Relaxed structures: F-43m CuI(110) on Pm-3m BaSnO3(100)

2 cells of CuI(110) on 3 of BaSnO3(100), with [1-10] along [010]; the film is strained by +3.3% and −2.6% in the plane and −0.9% along its normal. The learned potential PET-MAD placed the film on the substrate, for up to three pairs of terminations. DFT then relaxed up to 6 Å on each side of the interface, with the rest of the substrate held and the rest of the film rigid, and the same atoms of each slab alone.

The interface (15 Ba, 18 Cu, 18 I, 45 O and 15 Sn atoms), relaxed in r2SCAN+rVV10:
111
Lattice="4.1233 0 0 0 12.3698 0 0 0 51.2" pbc="T T F"
O 2.059 2.06 6.67
O 2.059 6.183 6.67
O 2.059 10.307 6.67
Ba 0.001 -0.001 6.795
Ba 0.001 4.122 6.795
Ba 0.001 8.245 6.795
O 0 2.06 8.731
Sn 2.061 2.059 8.709
O 2.062 4.122 8.731
O 0 6.183 8.731
Sn 2.061 6.183 8.709
O 2.062 8.245 8.731
O 0 10.306 8.731
Sn 2.061 10.306 8.709
O 2.062 12.368 8.731
O 2.061 2.062 10.78
Ba 4.121 4.12 10.809
O 2.061 6.185 10.78
Ba 4.121 8.244 10.809
O 2.061 10.309 10.78
Ba 4.121 12.367 10.809
O 2.062 0 12.843
O 0 2.062 12.843
Sn 2.062 2.062 12.843
O 2.062 4.123 12.843
O 0 6.185 12.843
Sn 2.062 6.185 12.843
O 2.062 8.246 12.843
O 0 10.308 12.843
Sn 2.062 10.308 12.843
Ba 0 0 14.905
O 2.062 2.062 14.905
Ba 0 4.123 14.905
O 2.062 6.185 14.905
Ba 0 8.246 14.905
O 2.062 10.308 14.905
O 2.062 0 16.967
O 0 2.062 16.967
Sn 2.062 2.062 16.967
O 2.062 4.123 16.967
O 0 6.185 16.967
Sn 2.062 6.185 16.967
O 2.062 8.246 16.967
O 0 10.308 16.967
Sn 2.062 10.308 16.967
Ba 0 0 19.028
O 2.062 2.062 19.028
Ba 0 4.123 19.028
O 2.062 6.185 19.028
Ba 0 8.246 19.028
O 2.062 10.308 19.028
O 2.062 4.119 21.05
O 2.06 0.013 21.095
O 0 2.056 21.11
Sn 2.062 2.058 21.099
O 0.001 6.192 21.094
Sn 2.062 6.185 21.09
O 2.06 8.243 21.1
Sn 2.059 10.318 21.093
O 4.121 10.314 21.103
Ba 0.003 4.111 23.042
Ba 4.117 8.258 23.118
Ba 4.119 0.026 23.168
O 2.066 2.159 23.197
O 2.07 6.032 23.169
O 2.056 10.358 23.152
O 2.048 8.249 24.825
O 2.049 12.348 25.02
O 0.005 2.31 25.202
Sn 2.071 6.285 25.231
Sn 2.044 10.303 25.224
Sn 2.065 1.976 25.302
O 0.011 6.031 25.33
O 4.09 10.192 25.536
O 2.069 4.209 25.676
Cu 0.007 4.152 26.074
Cu 0.373 9.394 27.319
I 2.256 7.736 27.937
I 2.127 1.903 28.108
I 0.126 10.823 29.639
Cu 2.187 0 29.81
I 0.093 4.756 29.818
Cu 2.153 6.225 30.065
Cu 0.101 9.449 31.831
I 2.172 1.581 31.904
Cu 0.11 3.191 31.857
I 2.162 7.893 32
Cu 2.163 0.09 34
I 0.102 4.707 34
Cu 2.163 6.275 34
I 0.102 10.892 34
I 2.164 1.615 36.096
Cu 0.102 3.183 36.096
I 2.164 7.799 36.096
Cu 0.102 9.368 36.096
Cu 2.163 0.09 38.193
I 0.102 4.707 38.193
Cu 2.163 6.275 38.193
I 0.102 10.892 38.193
I 2.164 1.723 40.192
I 2.164 7.907 40.192
Cu 0.086 3.256 40.485
Cu 0.086 9.441 40.485
I 0.219 4.975 42.346
I 0.219 11.16 42.346
Cu 2.364 0.458 42.443
Cu 2.364 6.643 42.443
Cu 4.019 2.546 43.166
Cu 4.019 8.731 43.166
I 1.982 1.843 44.523
I 1.982 8.028 44.523

The strained slab of F-43m CuI(110) alone (18 Cu and 18 I atoms), relaxed in r2SCAN+rVV10:
36
Lattice="4.1233 0 0 0 12.3698 0 0 0 30.24" pbc="T T F"
I 1.969 1.838 6.698
I 1.956 8.023 6.71
Cu 4.008 2.533 8.054
Cu 3.995 8.724 8.062
Cu 2.369 0.464 8.792
I 0.228 4.967 8.849
Cu 2.391 6.642 8.793
I 0.212 11.159 8.85
Cu 0.079 3.27 10.742
Cu 0.078 9.455 10.739
I 2.156 1.729 11.022
I 2.155 7.913 11.02
Cu 2.159 0.097 13.027
I 0.099 4.714 13.027
Cu 2.159 6.282 13.027
I 0.099 10.899 13.027
I 2.16 1.621 15.123
Cu 0.098 3.19 15.123
I 2.16 7.806 15.123
Cu 0.098 9.375 15.123
Cu 2.159 0.097 17.219
I 0.099 4.714 17.219
Cu 2.159 6.282 17.219
I 0.099 10.899 17.219
I 2.16 1.73 19.219
I 2.16 7.914 19.219
Cu 0.082 3.263 19.512
Cu 0.082 9.448 19.512
I 0.215 4.982 21.373
I 0.215 11.167 21.373
Cu 2.36 0.465 21.47
Cu 2.36 6.65 21.47
Cu 4.015 2.553 22.193
Cu 4.015 8.738 22.193
I 1.978 1.85 23.549
I 1.978 8.035 23.549

The interface (15 Ba, 18 Cu, 18 I, 45 O and 15 Sn atoms), relaxed in r2SCAN+rVV10:
111
Lattice="4.1233 0 0 0 12.3698 0 0 0 51.84" pbc="T T F"
Sn 2.06 2.06 6.689
O 4.122 2.059 6.671
O 2.064 4.122 6.671
Sn 2.06 6.184 6.689
O 4.122 6.182 6.671
O 2.064 8.245 6.671
Sn 2.06 10.307 6.689
O 4.122 10.306 6.671
O 2.064 12.368 6.671
O 2.062 2.061 8.715
Ba 4.122 4.12 8.662
O 2.062 6.184 8.715
Ba 4.122 8.243 8.662
O 2.062 10.307 8.715
Ba 4.122 12.366 8.662
O 0.001 2.061 10.771
Sn 2.062 2.06 10.777
O 2.064 4.122 10.772
O 0.001 6.185 10.771
Sn 2.062 6.183 10.777
O 2.064 8.245 10.772
O 0.001 10.308 10.771
Sn 2.062 10.306 10.777
O 2.064 12.368 10.772
Ba 0 0 12.832
O 2.062 2.062 12.832
Ba 0 4.123 12.832
O 2.062 6.185 12.832
Ba 0 8.246 12.832
O 2.062 10.308 12.832
O 2.062 0 14.894
O 0 2.062 14.894
Sn 2.062 2.062 14.894
O 2.062 4.123 14.894
O 0 6.185 14.894
Sn 2.062 6.185 14.894
O 2.062 8.246 14.894
O 0 10.308 14.894
Sn 2.062 10.308 14.894
Ba 0 0 16.955
O 2.062 2.062 16.955
Ba 0 4.123 16.955
O 2.062 6.185 16.955
Ba 0 8.246 16.955
O 2.062 10.308 16.955
O 2.062 0 19.017
O 0 2.062 19.017
Sn 2.062 2.062 19.017
O 2.062 4.123 19.017
O 0 6.185 19.017
Sn 2.062 6.185 19.017
O 2.062 8.246 19.017
O 0 10.308 19.017
Sn 2.062 10.308 19.017
O 2.062 2.042 21.07
Ba 0 4.115 21.055
O 2.062 6.215 21.07
Ba 0 8.253 21.061
O 2.062 10.299 21.087
Ba 0 12.368 21.069
O 0 2.05 23.106
Sn 2.062 2.057 23.139
O 2.064 4.119 23.083
O 0.001 6.186 23.088
Sn 2.063 6.173 23.128
O 2.062 12.352 23.14
O 2.062 8.266 23.18
O 0 10.299 23.203
Sn 2.062 10.315 23.169
Ba 0.016 4.112 25.082
O 2.062 6.176 25.15
Ba 4.116 8.097 25.085
Ba 4.119 0.1 25.156
O 2.058 2.061 25.157
O 2.073 10.423 25.251
Cu 2.02 9.96 27.046
I 3.739 3.058 28.467
I 4.093 9.483 28.46
Cu 1.651 3.671 29.921
I 1.979 6.272 30.328
I 2.146 0.021 30.452
Cu 4.056 7.819 30.486
Cu 0.144 1.581 30.573
Cu 2.006 4.699 32.359
Cu 2.029 10.859 32.488
I 4.081 3.146 32.626
I 4.092 9.285 32.59
Cu 4.097 1.53 34.637
I 2.037 6.146 34.637
Cu 4.097 7.715 34.637
I 2.037 12.331 34.637
I 4.098 3.054 36.733
Cu 2.036 4.622 36.733
I 4.098 9.239 36.733
Cu 2.036 10.807 36.733
Cu 4.097 1.53 38.829
I 2.037 6.146 38.829
Cu 4.097 7.715 38.829
I 2.037 12.331 38.829
I 4.098 3.162 40.829
I 4.098 9.347 40.829
Cu 2.02 4.696 41.122
Cu 2.02 10.88 41.122
I 2.153 0.229 42.983
I 2.153 6.414 42.983
Cu 0.175 1.897 43.08
Cu 0.175 8.082 43.08
Cu 1.83 3.986 43.803
Cu 1.83 10.171 43.803
I 3.916 3.282 45.16
I 3.916 9.467 45.16
